Relaxed crystal structures

Mg2PN3 (Cmc21), relaxed in r2SCAN+rVV10:
{"group": "Cmc2_1", "cell": {"a": 9.713, "b": 5.646, "c": 4.695}, "sites": [["Mg", "8b", 0.1634, 0.1661, 0], ["P", "4a", 0, 0.3379, 0.477], ["N", "4a", 0, 0.3898, 0.1219], ["N", "8b", 0.1406, 0.1967, 0.5489]]}

Mg2BN2Br (C2/c), relaxed in r2SCAN+rVV10:
{"group": "C2/c", "cell": {"a": 9.136, "b": 6.607, "c": 6.444, "beta": 109.48}, "sites": [["Mg", "8f", 0.2426, 0.1036, 0.1655], ["B", "4e", 0, 0.8874, 0.25], ["N", "8f", 0.155, 0.1124, 0.822], ["Br", "4e", 0, 0.3689, 0.25]]}
